Relaxed crystal structures

MnCoAs (P63/mmc), relaxed in r2SCAN:
{"group": "P6_3/mmc", "cell": {"a": 4.119, "c": 5.448}, "sites": [["Mn", "2a", 0, 0, 0], ["Co", "2c", "1/3", "2/3", 0.25], ["As", "2d", "1/3", "2/3", 0.75]]}

LiRhAs (P63/mmc), relaxed in r2SCAN:
{"group": "P6_3/mmc", "cell": {"a": 4.272, "c": 5.357}, "sites": [["Li", "2a", 0, 0, 0], ["Rh", "2c", "1/3", "2/3", 0.25], ["As", "2d", "1/3", "2/3", 0.75]]}

MgPdAs (P63/mmc), relaxed in r2SCAN:
{"group": "P6_3/mmc", "cell": {"a": 4.308, "c": 6.465}, "sites": [["Mg", "2a", 0, 0, 0], ["Pd", "2c", "1/3", "2/3", 0.25], ["As", "2d", "1/3", "2/3", 0.75]]}

MgRhAs (P63/mmc), relaxed in r2SCAN:
{"group": "P6_3/mmc", "cell": {"a": 4.294, "c": 6.006}, "sites": [["Mg", "2a", 0, 0, 0], ["Rh", "2c", "1/3", "2/3", 0.25], ["As", "2d", "1/3", "2/3", 0.75]]}

NaPdAs (P63/mmc), relaxed in r2SCAN:
{"group": "P6_3/mmc", "cell": {"a": 4.541, "c": 5.742}, "sites": [["Na", "2a", 0, 0, 0], ["Pd", "2c", "1/3", "2/3", 0.25], ["As", "2d", "1/3", "2/3", 0.75]]}

NaAuAs (P63/mmc), relaxed in r2SCAN:
{"group": "P6_3/mmc", "cell": {"a": 4.285, "c": 8.626}, "sites": [["Na", "2a", 0, 0, 0], ["Au", "2c", "1/3", "2/3", 0.25], ["As", "2d", "1/3", "2/3", 0.75]]}

LiPtAs (P63/mmc), relaxed in r2SCAN:
{"group": "P6_3/mmc", "cell": {"a": 4.357, "c": 5.522}, "sites": [["Li", "2a", 0, 0, 0], ["Pt", "2c", "1/3", "2/3", 0.25], ["As", "2d", "1/3", "2/3", 0.75]]}

ZrCuAs (P63/mmc), relaxed in r2SCAN:
{"group": "P6_3/mmc", "cell": {"a": 3.933, "c": 7.373}, "sites": [["Zr", "2a", 0, 0, 0], ["Cu", "2c", "1/3", "2/3", 0.25], ["As", "2d", "1/3", "2/3", 0.75]]}

LiLaAs (P63/mmc), relaxed in r2SCAN:
{"group": "P6_3/mmc", "cell": {"a": 4.309, "c": 8.372}, "sites": [["La", "2a", 0, 0, 0], ["Li", "2c", "1/3", "2/3", 0.25], ["As", "2d", "1/3", "2/3", 0.75]]}

LiScAs (P63/mmc), relaxed in r2SCAN:
{"group": "P6_3/mmc", "cell": {"a": 4.223, "c": 6.391}, "sites": [["Sc", "2a", 0, 0, 0], ["Li", "2c", "1/3", "2/3", 0.25], ["As", "2d", "1/3", "2/3", 0.75]]}
